Relaxed structures from a DFT study of an S vacancy near the interface of amorphous Al2O3 on monolayer MoS2

They can include metastable forms and reference structures, such as a clean host or a free molecule. Learned potentials proposed many of the starting structures, and made any amorphous part.

A periodic cell (Al60H8Mo16O94S31, charge -4), relaxed in r2SCAN+rVV10:
209
Lattice="12.6898 0 0 0 10.9897 0 0 0 19.6064" pbc="T T T"
S 7.154 1.649 1.535
S 3.958 1.683 1.515
S 2.337 4.426 1.545
S 5.575 4.437 1.533
S 8.781 4.432 1.544
S 0.75 7.191 1.518
S 4.008 7.181 1.522
S 2.367 9.92 1.549
S 5.562 9.913 1.529
S 10.31 1.627 1.579
S 0.719 1.663 1.647
S 11.809 4.535 1.617
S 7.297 7.167 1.621
S 8.736 9.838 1.556
S 11.805 9.763 1.659
Mo 8.717 0.719 3.124
Mo 2.389 0.772 3.1
Mo 5.538 0.754 3.083
Mo 0.758 3.537 3.132
Mo 3.965 3.518 3.074
Mo 7.144 3.489 3.096
Mo 10.261 3.452 3.149
Mo 2.393 6.275 3.084
Mo 5.589 6.254 3.099
Mo 0.831 8.95 3.138
Mo 3.977 9.012 3.086
Mo 7.134 9.055 3.132
Mo 11.853 0.69 3.156
Mo 8.806 6.128 3.214
Mo 11.949 6.381 3.2
Mo 10.172 8.955 3.24
S 3.969 1.696 4.63
S 2.384 4.445 4.633
S 5.551 4.417 4.635
S 3.997 7.167 4.639
S 2.401 9.919 4.639
S 10.298 1.625 4.706
S 0.767 1.667 4.667
S 7.119 1.667 4.658
S 8.7 4.339 4.727
S 11.876 4.476 4.654
S 10.304 7.138 4.743
S 0.868 7.165 4.728
S 7.171 7.164 4.678
S 11.886 9.848 4.71
S 5.525 9.937 4.672
S 8.666 9.936 4.747
H 2.067 10.76 6.553
H 8.219 7.013 6.73
H 8.7 1.51 6.894
H 3.084 2.317 7.269
O 11.247 3.503 7.348
O 2.141 2.648 7.387
O 2.145 10.949 7.511
O 9.186 1.526 7.729
O 8.433 6.916 7.686
O 12.188 0.663 7.831
O 4.636 2.076 7.832
O 11.586 6.547 7.753
O 10.437 9.153 7.758
Al 10.937 1.957 7.937
O 0.645 8.898 7.914
O 6.612 4.57 8.064
O 3.836 4.843 8.056
Al 11.934 4.832 8.139
O 1.002 5.339 8.071
Al 10.141 7.521 8.145
Al 1.166 1.36 8.24
Al 11.9 9.893 8.207
Al 0.651 7.132 8.268
O 2.648 7.601 8.328
Al 5.206 3.638 8.389
Al 2.205 4.123 8.379
Al 2.383 9.393 8.444
O 4.477 9.933 8.424
Al 7.067 6.113 8.58
O 5.557 7.175 8.575
Al 5.097 0.634 8.68
Al 3.905 6.464 8.722
O 6.751 1.098 9.172
O 0.403 2.771 9.265
Al 5.442 8.766 9.345
Al 8.503 1.447 9.393
O 2.181 1.126 9.709
O 10.568 1.937 9.733
O 11.501 4.74 9.883
O 10.02 7.174 9.874
O 0.145 7.293 10.01
O 11.945 9.96 10.032
O 2.622 3.842 10.08
O 9.216 0.013 10.176
O 5.209 3.452 10.209
O 2.059 9.667 10.238
O 7.503 6.221 10.31
O 6.786 9.364 10.262
O 4.752 0.586 10.499
O 3.664 6.202 10.499
Al 1.617 2.537 10.617
Al 11.726 3.067 10.615
O 7.934 2.589 10.652
Al 11.444 6.323 10.707
Al 10.971 0.28 10.761
Al 6.123 1.956 10.849
Al 3.024 0.169 10.927
O 4.549 8.617 10.863
Al 0.465 8.838 10.884
Al 3.951 4.503 11.097
Al 8.116 10.089 11.127
Al 8.867 7.129 11.291
O 12.366 1.216 11.387
Al 3.33 7.596 11.597
Al 5.518 9.972 11.743
O 0.481 3.329 11.819
Al 6.755 5.623 11.782
O 9.088 8.815 11.836
O 6.951 0.186 12.022
O 10.502 3.455 12.028
O 2.478 1.703 12.117
Al 8.762 3.14 12.067
O 10.145 6.173 12.074
O 1.671 7.946 12.12
O 5.228 5.011 12.327
O 12.482 5.73 12.267
O 11.973 8.461 12.341
O 3.795 10.377 12.406
O 10.466 10.833 12.507
O 5.757 2.309 12.626
O 2.812 4.398 12.605
O 7.62 4.328 12.668
O 7.67 6.806 12.733
Al 0.593 1.644 12.854
Al 10.46 9.13 13.043
Al 0.941 4.482 13.096
Al 10.877 4.897 13.063
Al 0.381 7.196 13.132
O 8.703 1.827 13.211
O 6.103 9.038 13.183
O 3.933 7.176 13.259
Al 6.972 1.271 13.627
Al 3.106 2.738 13.634
O 1.259 0.074 13.677
Al 10.211 1.084 13.702
Al 5.953 3.842 13.732
Al 3.002 10.836 13.845
Al 3.372 5.613 13.976
O 11.89 1.59 14.091
O 1.377 2.89 14.136
Al 8.04 5.722 14.083
O 1.515 5.898 14.132
Al 4.811 8.409 14.175
O 12.106 4.373 14.318
O 9.558 4.773 14.29
O 4.197 3.927 14.537
O 9.367 8.649 14.469
O 3.624 1.292 14.629
O 12.053 7.181 14.676
O 6.761 2.633 14.823
O 6.48 5.277 14.773
Al 7.391 9.171 14.767
O 6.849 10.925 14.812
O 3.555 9.521 14.909
O 11.586 9.79 14.896
Al 0.163 10.971 15.052
O 9.668 0.478 15.216
Al 12.496 2.845 15.402
O 5.928 8.308 15.516
Al 12.649 5.66 15.677
O 3.667 6.044 15.702
O 8.375 6.562 15.704
Al 10.01 7.167 15.78
Al 9.794 4.369 16.037
Al 12.458 8.396 16
O 1.084 9.61 16.046
Al 9.955 9.845 16.026
O 0.427 1.29 16.24
O 10.702 2.849 16.241
Al 3.975 1.429 16.391
O 10.902 5.702 16.376
O 8.171 9.646 16.418
O 0.571 4.136 16.511
Al 4.157 4.453 16.455
Al 2.785 9.56 16.506
Al 6.879 2.763 16.594
Al 6.955 5.502 16.563
O 0.894 6.991 16.648
Al 6.969 0.03 16.675
Al 9.747 1.425 16.704
O 3.2 2.949 16.776
O 8.208 4.138 16.752
O 10.812 8.377 16.76
O 5.63 1.32 16.857
O 5.754 4.104 17.004
Al 2.608 6.675 17.011
O 8.05 1.46 17.137
O 2.886 0.213 17.176
Al 5.484 8.112 17.219
O 3.555 8.187 17.309
O 10.492 0.018 17.455
Al 1.863 3.759 17.635
O 6.197 6.648 17.626
Al 1.239 0.787 17.719
O 5.884 9.797 17.738
O 2.863 5.168 17.857
H 11.274 10.845 18.029
O 0.239 10.636 18.502
O 1.37 2.352 18.573
H 5.682 10.074 18.652
H 0.165 10.365 19.432
H 1.081 2.28 19.539

A periodic cell (Al60H8Mo16O94S31, charge -4), relaxed in r2SCAN+rVV10:
209
Lattice="12.6898 0 0 0 10.9897 0 0 0 19.6064" pbc="T T T"
S 11.267 8.415 1.232
S 3.873 1.788 1.517
S 2.3 4.502 1.517
S 11.758 4.597 1.497
S 0.888 7.206 1.497
S 3.963 7.285 1.505
S 2.142 10.025 1.525
S 5.507 10.051 1.506
S 10.275 1.728 1.612
S 0.612 1.754 1.635
S 7.092 1.807 1.558
S 5.496 4.552 1.553
S 8.673 4.606 1.566
S 7.187 7.299 1.587
S 8.705 10.026 1.641
Mo 11.78 6.504 2.969
Mo 0.3 9.107 2.956
Mo 3.909 9.116 3.03
Mo 2.27 0.914 3.087
Mo 5.465 0.886 3.078
Mo 8.649 0.891 3.148
Mo 3.883 3.61 3.088
Mo 7.067 3.638 3.119
Mo 10.208 3.646 3.117
Mo 0.696 3.672 3.095
Mo 2.425 6.321 3.081
Mo 5.515 6.393 3.108
Mo 7.059 9.133 3.125
Mo 8.681 6.36 3.217
Mo 10.294 9.119 3.228
Mo 11.821 0.882 3.257
S 0.711 7.328 4.521
S 2.161 9.955 4.49
S 3.871 1.774 4.633
S 11.809 4.669 4.574
S 3.917 7.329 4.634
S 5.426 10.051 4.635
S 7.03 1.804 4.669
S 10.214 1.842 4.715
S 0.723 1.85 4.686
S 2.301 4.538 4.653
S 5.462 4.546 4.65
S 8.645 4.521 4.707
S 7.071 7.309 4.703
S 10.272 7.307 4.699
S 8.594 10.068 4.739
S 11.786 10.057 4.784
H 2.091 10.701 6.509
H 8.237 7.029 6.752
H 8.777 1.48 6.892
H 3.127 2.291 7.264
O 11.311 3.474 7.324
O 2.184 2.618 7.391
O 2.182 10.902 7.472
O 9.243 1.5 7.737
O 8.462 6.897 7.698
O 12.23 0.632 7.833
O 4.679 2.044 7.834
O 11.61 6.52 7.757
O 10.459 9.126 7.776
O 0.671 8.864 7.918
Al 10.995 1.939 7.951
O 6.646 4.541 8.068
O 3.867 4.812 8.063
Al 11.967 4.806 8.137
O 1.034 5.312 8.077
Al 1.215 1.318 8.224
Al 10.173 7.496 8.168
Al 11.929 9.864 8.208
Al 0.679 7.103 8.281
O 2.677 7.569 8.326
Al 5.24 3.607 8.392
Al 2.234 4.09 8.386
Al 2.413 9.363 8.434
O 4.516 9.902 8.428
Al 7.096 6.083 8.591
O 5.588 7.144 8.58
Al 5.137 0.601 8.681
Al 3.934 6.433 8.728
O 6.792 1.061 9.175
O 0.439 2.732 9.262
Al 8.544 1.413 9.395
Al 5.478 8.735 9.351
O 2.223 1.083 9.697
O 10.61 1.909 9.741
O 11.532 4.706 9.881
O 10.051 7.138 9.89
O 0.173 7.257 10.019
O 11.979 9.926 10.036
O 2.654 3.8 10.085
O 5.245 3.419 10.212
O 2.093 9.629 10.234
O 9.256 10.972 10.186
O 7.535 6.189 10.319
O 6.825 9.327 10.269
O 4.79 0.552 10.502
O 3.693 6.167 10.503
Al 1.648 2.489 10.615
Al 11.764 3.038 10.622
O 7.972 2.553 10.656
Al 11.475 6.285 10.719
Al 11.01 0.246 10.77
Al 3.062 0.129 10.925
Al 6.159 1.922 10.852
O 4.585 8.582 10.868
Al 0.498 8.804 10.889
Al 3.982 4.465 11.1
Al 8.155 10.055 11.134
Al 8.899 7.096 11.308
O 12.411 1.174 11.392
Al 3.364 7.562 11.601
O 0.517 3.292 11.82
Al 6.786 5.587 11.789
O 9.125 8.782 11.85
Al 5.554 9.935 11.752
O 6.987 0.147 12.031
O 10.537 3.42 12.035
O 2.508 1.658 12.117
Al 8.798 3.104 12.074
O 10.177 6.135 12.085
O 1.705 7.913 12.123
O 5.258 4.975 12.332
O 12.514 5.691 12.271
O 12.007 8.424 12.347
O 3.829 10.339 12.409
O 10.504 10.8 12.515
O 5.792 2.272 12.629
O 2.847 4.355 12.608
O 7.652 4.291 12.674
O 7.701 6.769 12.743
Al 0.629 1.604 12.863
Al 0.976 4.442 13.101
Al 10.909 4.859 13.074
Al 0.418 7.157 13.136
Al 10.501 9.098 13.061
O 8.738 1.792 13.22
O 6.134 9 13.193
O 3.966 7.139 13.262
Al 7.005 1.234 13.633
Al 3.14 2.698 13.637
O 1.291 0.035 13.693
Al 10.245 1.047 13.713
Al 5.985 3.803 13.738
Al 3.034 10.797 13.848
Al 3.408 5.574 13.976
O 11.924 1.552 14.101
O 1.411 2.849 14.141
Al 8.07 5.682 14.091
O 1.553 5.86 14.13
Al 4.84 8.371 14.183
O 12.14 4.334 14.326
O 9.588 4.732 14.298
O 4.231 3.887 14.54
O 9.397 8.61 14.481
O 3.657 1.251 14.634
O 12.09 7.14 14.68
O 6.793 2.594 14.829
O 6.51 5.238 14.779
Al 7.421 9.134 14.774
O 6.882 10.888 14.819
O 3.576 9.48 14.915
O 11.617 9.748 14.894
Al 0.191 10.932 15.066
O 9.703 0.439 15.228
Al 12.527 2.804 15.415
O 5.956 8.274 15.526
Al 12.678 5.619 15.686
O 3.703 6.008 15.702
O 8.402 6.522 15.712
Al 10.034 7.13 15.79
Al 9.823 4.33 16.046
Al 12.487 8.352 16.006
Al 9.984 9.806 16.039
O 1.104 9.574 16.075
O 0.448 1.247 16.26
O 10.731 2.81 16.251
Al 4.001 1.388 16.399
O 10.931 5.665 16.382
O 8.199 9.606 16.428
O 0.602 4.097 16.519
Al 4.187 4.415 16.458
Al 2.811 9.523 16.514
Al 6.907 2.723 16.601
Al 6.984 5.463 16.571
Al 9.777 1.385 16.717
O 0.927 6.949 16.651
Al 6.997 10.981 16.683
O 3.23 2.911 16.776
O 8.238 4.099 16.761
O 10.843 8.338 16.765
O 5.658 1.28 16.863
O 5.784 4.066 17.01
Al 2.642 6.636 17.01
O 8.079 1.421 17.147
O 2.909 0.174 17.185
Al 5.513 8.076 17.228
O 3.584 8.149 17.314
O 10.524 10.967 17.464
Al 1.896 3.718 17.643
O 6.227 6.612 17.634
Al 1.261 0.747 17.745
O 5.913 9.76 17.751
O 2.9 5.128 17.853
H 11.267 10.795 18.087
O 1.413 2.315 18.585
O 0.233 10.642 18.571
H 5.692 10.051 18.657
H 1.074 2.26 19.547
H 0.364 10.307 19.469

A periodic cell (Al60H8Mo16O94S31, charge -3, net moment 1 μB), relaxed in r2SCAN+rVV10:
209
Lattice="12.6898 0 0 0 10.9897 0 0 0 19.6064" pbc="T T T"
S 3.799 1.741 1.502
S 6.994 1.735 1.518
S 2.191 4.482 1.528
S 5.42 4.501 1.51
S 0.546 7.213 1.543
S 3.824 7.237 1.503
S 8.564 9.908 1.543
S 2.194 9.965 1.534
S 5.399 9.982 1.52
S 0.564 1.711 1.614
S 10.146 1.713 1.565
S 8.628 4.545 1.551
S 11.696 4.548 1.557
S 7.079 7.263 1.558
S 11.613 9.848 1.628
Mo 2.22 0.821 3.079
Mo 5.383 0.83 3.067
Mo 8.547 0.799 3.102
Mo 11.697 0.762 3.135
Mo 0.618 3.572 3.112
Mo 3.813 3.577 3.058
Mo 6.993 3.577 3.078
Mo 10.167 3.561 3.117
Mo 2.223 6.324 3.071
Mo 5.414 6.324 3.073
Mo 0.619 9.019 3.107
Mo 3.808 9.066 3.067
Mo 6.967 9.106 3.119
Mo 8.605 6.324 3.162
Mo 11.75 6.302 3.195
Mo 10.015 9.03 3.225
S 3.805 1.751 4.611
S 6.965 1.752 4.638
S 2.236 4.497 4.623
S 5.4 4.489 4.615
S 3.821 7.228 4.622
S 2.215 9.963 4.605
S 5.357 10.007 4.647
S 0.621 1.714 4.654
S 10.137 1.718 4.661
S 8.568 4.46 4.678
S 11.753 4.477 4.668
S 0.674 7.217 4.682
S 6.968 7.243 4.675
S 10.156 7.204 4.728
S 11.719 9.926 4.695
S 8.502 10.011 4.727
H 2.051 10.723 6.563
H 8.304 6.957 6.745
H 8.79 1.523 6.91
H 3.129 2.299 7.285
O 11.306 3.484 7.344
O 2.179 2.629 7.383
O 2.188 10.927 7.51
O 8.482 6.885 7.703
O 12.237 0.643 7.838
O 9.262 1.515 7.75
O 4.674 2.057 7.82
O 11.62 6.528 7.75
O 10.482 9.131 7.753
O 0.684 8.881 7.908
Al 11.012 1.954 7.993
O 6.644 4.555 8.048
O 3.869 4.824 8.055
O 1.04 5.324 8.07
Al 11.974 4.816 8.158
Al 10.187 7.505 8.173
Al 11.94 9.874 8.227
Al 1.215 1.34 8.25
Al 0.692 7.117 8.283
O 2.686 7.582 8.327
Al 5.242 3.619 8.393
Al 2.238 4.102 8.389
O 4.519 9.915 8.423
Al 2.428 9.376 8.456
Al 7.102 6.089 8.594
O 5.596 7.156 8.575
Al 5.138 0.619 8.684
Al 3.943 6.444 8.732
O 6.796 1.084 9.162
O 0.442 2.753 9.267
Al 5.486 8.748 9.348
Al 8.543 1.425 9.403
O 2.233 1.111 9.708
O 10.621 1.925 9.766
O 11.543 4.725 9.896
O 10.066 7.16 9.893
O 0.184 7.278 10.017
O 11.987 9.94 10.043
O 2.662 3.821 10.085
O 5.251 3.431 10.208
O 2.099 9.653 10.242
O 9.266 10.985 10.182
O 7.545 6.199 10.318
O 6.832 9.346 10.259
O 4.797 0.572 10.497
O 3.705 6.181 10.504
Al 1.658 2.514 10.626
Al 11.772 3.058 10.644
O 7.977 2.57 10.657
Al 11.489 6.309 10.73
Al 11.021 0.263 10.78
Al 3.071 0.154 10.933
Al 6.167 1.937 10.857
O 4.592 8.598 10.863
Al 0.511 8.82 10.899
Al 3.994 4.481 11.103
Al 8.161 10.07 11.13
Al 8.908 7.111 11.308
O 12.429 1.192 11.394
Al 3.377 7.576 11.603
Al 5.564 9.952 11.746
O 0.528 3.313 11.827
Al 6.799 5.604 11.793
O 9.13 8.799 11.847
O 6.993 0.171 12.018
O 10.548 3.439 12.044
O 2.524 1.682 12.12
Al 8.808 3.12 12.075
O 10.189 6.157 12.09
O 1.718 7.928 12.124
O 5.272 4.989 12.332
O 12.529 5.712 12.276
O 12.018 8.439 12.349
O 3.845 10.358 12.406
O 10.519 10.813 12.517
O 5.801 2.29 12.631
O 2.86 4.374 12.611
O 7.666 4.308 12.678
O 7.713 6.786 12.744
Al 0.646 1.621 12.865
Al 0.99 4.463 13.106
Al 10.922 4.88 13.079
Al 0.432 7.176 13.143
Al 10.505 9.108 13.05
O 8.75 1.804 13.215
O 6.155 9.019 13.182
O 3.983 7.154 13.26
Al 7.018 1.25 13.629
Al 3.157 2.716 13.636
O 1.311 0.051 13.685
Al 10.259 1.065 13.71
Al 6.003 3.82 13.738
Al 3.054 10.812 13.847
Al 3.424 5.592 13.976
O 11.939 1.568 14.099
O 1.427 2.869 14.143
Al 8.086 5.702 14.094
O 1.568 5.88 14.138
Al 4.866 8.385 14.173
O 12.156 4.356 14.328
O 9.604 4.753 14.303
O 4.249 3.904 14.541
O 9.418 8.626 14.479
O 3.677 1.268 14.629
O 12.105 7.161 14.686
O 6.81 2.61 14.83
O 6.528 5.254 14.785
Al 7.445 9.148 14.768
O 6.901 10.902 14.813
O 3.608 9.495 14.909
O 11.637 9.769 14.91
Al 0.211 10.952 15.057
O 9.719 0.457 15.224
Al 12.543 2.827 15.406
O 5.984 8.276 15.513
Al 0.005 5.642 15.687
O 3.722 6.022 15.704
O 8.423 6.542 15.716
Al 10.057 7.148 15.792
Al 9.844 4.35 16.047
Al 12.507 8.379 16.007
Al 10.005 9.824 16.035
O 1.135 9.595 16.062
O 0.479 1.273 16.244
O 10.754 2.829 16.251
Al 4.035 1.407 16.385
Al 4.218 4.429 16.447
O 10.951 5.683 16.389
O 8.219 9.624 16.426
O 0.618 4.116 16.518
Al 2.84 9.535 16.502
Al 6.933 2.744 16.6
Al 7.008 5.484 16.573
Al 7.024 0.012 16.672
Al 9.797 1.406 16.708
O 0.946 6.971 16.658
O 3.256 2.926 16.775
O 8.26 4.118 16.768
O 10.862 8.357 16.773
O 5.685 1.299 16.867
O 5.807 4.084 17.018
Al 2.661 6.651 17.006
O 8.102 1.441 17.148
O 2.951 0.189 17.179
Al 5.536 8.087 17.211
O 3.607 8.165 17.314
O 10.537 0.001 17.47
Al 1.921 3.74 17.62
O 6.25 6.629 17.643
Al 1.308 0.768 17.705
O 5.928 9.777 17.726
O 2.914 5.148 17.864
H 11.318 10.829 18.043
O 0.295 10.641 18.512
O 1.451 2.33 18.574
H 5.649 10.096 18.6
H 0.3 10.36 19.434
H 1.06 2.291 19.494

A periodic cell (Al60H8Mo16O94S31, charge -1, net moment 1 μB), relaxed in r2SCAN+rVV10:
209
Lattice="12.6898 0 0 0 10.9897 0 0 0 19.6064" pbc="T T T"
S 3.627 1.718 1.5
S 6.817 1.725 1.509
S 2.011 4.465 1.528
S 5.224 4.474 1.495
S 8.443 4.538 1.536
S 11.511 4.513 1.531
S 0.356 7.197 1.535
S 3.634 7.207 1.493
S 6.894 7.229 1.542
S 2.028 9.941 1.532
S 5.237 9.952 1.521
S 0.398 1.721 1.591
S 9.962 1.723 1.55
S 8.406 9.903 1.552
S 11.453 9.888 1.587
Mo 2.039 0.807 3.067
Mo 5.216 0.811 3.061
Mo 8.372 0.796 3.091
Mo 11.529 0.781 3.116
Mo 0.436 3.569 3.106
Mo 3.627 3.554 3.057
Mo 6.808 3.57 3.065
Mo 9.974 3.576 3.105
Mo 2.032 6.302 3.06
Mo 5.228 6.295 3.059
Mo 8.454 6.333 3.125
Mo 11.507 6.277 3.144
Mo 0.412 9.023 3.082
Mo 3.639 9.03 3.058
Mo 6.816 9.045 3.105
Mo 9.91 9.038 3.202
S 0.452 1.716 4.647
S 3.629 1.722 4.607
S 6.786 1.741 4.628
S 9.953 1.727 4.644
S 2.051 4.484 4.624
S 5.213 4.469 4.611
S 0.456 7.203 4.647
S 3.633 7.202 4.614
S 2.031 9.937 4.579
S 5.2 9.971 4.628
S 8.375 4.491 4.655
S 11.564 4.489 4.665
S 6.808 7.195 4.65
S 9.981 7.216 4.709
S 8.355 9.988 4.708
S 11.559 9.952 4.689
H 2.018 10.656 6.563
H 8.352 6.945 6.761
H 9.013 1.826 7.009
H 3.195 2.323 7.298
O 11.363 3.506 7.344
O 2.228 2.632 7.36
O 2.277 10.906 7.466
O 11.648 6.58 7.702
O 8.515 6.883 7.716
O 10.534 9.15 7.676
O 12.335 0.641 7.833
O 9.426 1.6 7.849
O 4.709 2.036 7.784
O 0.747 8.894 7.866
O 6.641 4.552 8.02
Al 11.205 2.008 8.14
O 3.852 4.787 8.102
Al 11.997 4.887 8.115
O 1.067 5.338 8.058
Al 1.324 1.311 8.228
Al 10.222 7.548 8.182
Al 11.991 9.871 8.214
Al 0.762 7.14 8.289
O 2.725 7.57 8.316
Al 5.245 3.602 8.398
O 4.548 9.886 8.435
Al 2.198 4.058 8.465
Al 2.51 9.372 8.462
Al 7.123 6.072 8.604
O 5.616 7.132 8.586
Al 5.152 0.605 8.687
Al 3.957 6.414 8.759
O 6.822 1.064 9.126
O 0.495 2.765 9.225
Al 8.54 1.392 9.395
Al 5.53 8.725 9.371
O 2.349 1.102 9.669
O 10.845 1.926 9.907
O 11.571 4.828 9.854
O 10.104 7.223 9.896
O 0.243 7.307 10.004
O 12.018 9.902 10.006
O 9.356 0.031 10.172
O 5.256 3.39 10.199
O 2.633 3.766 10.154
O 6.895 9.339 10.249
O 2.163 9.647 10.237
O 7.6 6.192 10.312
O 4.855 0.543 10.503
O 3.708 6.162 10.523
O 8.017 2.566 10.634
Al 1.624 2.395 10.65
Al 11.792 3.257 10.651
Al 11.531 6.399 10.746
Al 11.201 0.284 10.805
Al 3.125 0.141 10.95
Al 6.199 1.921 10.859
O 4.655 8.566 10.894
Al 0.576 8.848 10.902
Al 3.998 4.452 11.11
Al 8.235 10.093 11.101
Al 8.94 7.146 11.316
O 0.123 0.939 11.387
Al 3.424 7.556 11.636
O 0.499 3.252 11.837
Al 6.84 5.609 11.783
Al 5.63 9.945 11.752
O 9.177 8.831 11.858
O 7.057 0.173 12.002
O 10.567 3.519 12.02
O 2.61 1.672 12.14
Al 8.846 3.121 12.056
O 10.239 6.217 12.097
O 1.765 7.933 12.14
O 5.319 4.968 12.295
O 12.572 5.706 12.253
O 12.057 8.426 12.322
O 3.909 10.347 12.425
O 10.632 10.839 12.502
O 5.867 2.28 12.627
O 2.877 4.384 12.64
O 7.712 4.313 12.676
O 7.744 6.795 12.739
Al 0.744 1.55 12.907
Al 10.564 9.127 13.045
Al 1.007 4.437 13.096
Al 10.952 4.929 13.086
Al 0.465 7.174 13.136
O 8.82 1.808 13.202
O 6.213 9.02 13.191
O 4.017 7.134 13.316
Al 7.084 1.247 13.623
Al 3.21 2.707 13.621
Al 10.32 1.06 13.713
Al 6.085 3.818 13.696
O 1.411 0.038 13.775
Al 3.148 10.822 13.877
Al 3.396 5.597 14.015
O 12.001 1.559 14.085
O 1.48 2.859 14.139
Al 8.12 5.726 14.101
O 1.564 5.882 14.146
Al 4.92 8.393 14.175
O 12.187 4.348 14.31
O 9.644 4.791 14.307
O 4.336 3.888 14.495
O 9.464 8.649 14.473
O 3.744 1.292 14.66
O 12.098 7.152 14.67
O 6.88 2.617 14.824
O 6.566 5.254 14.801
Al 7.499 9.141 14.764
O 6.952 10.904 14.808
O 3.675 9.499 14.938
O 11.703 9.755 14.899
Al 0.269 10.938 15.096
O 9.774 0.44 15.219
Al 12.597 2.828 15.391
O 6.037 8.245 15.509
Al 0.061 5.641 15.67
O 8.474 6.567 15.715
O 3.661 5.889 15.803
Al 10.135 7.132 15.762
Al 9.916 4.346 16.037
Al 12.548 8.373 16
Al 10.039 9.805 16.031
O 1.167 9.608 16.142
O 10.81 2.819 16.234
O 0.51 1.284 16.258
Al 4.407 4.344 16.274
Al 4.088 1.432 16.415
O 11.014 5.672 16.399
O 8.255 9.624 16.434
O 0.682 4.114 16.486
Al 2.887 9.529 16.517
Al 7.026 2.752 16.592
Al 7.099 5.508 16.59
O 0.972 6.994 16.628
Al 7.074 0.019 16.656
Al 9.86 1.396 16.694
O 3.353 3.003 16.814
O 8.342 4.13 16.777
O 10.903 8.351 16.77
O 5.744 1.317 16.883
O 5.91 4.089 17.044
O 8.167 1.44 17.148
Al 2.653 6.624 17.109
O 3.008 0.201 17.204
Al 5.581 8.077 17.202
O 3.649 8.144 17.324
O 10.584 10.981 17.474
Al 1.976 3.815 17.627
Al 1.361 0.792 17.697
O 6.329 6.644 17.672
O 5.955 9.786 17.699
H 11.347 10.825 18.067
O 2.684 5.273 18.17
H 5.52 10.186 18.462
O 1.531 2.362 18.568
O 0.328 10.757 18.6
H 1.029 2.361 19.411
H 0.573 10.225 19.36
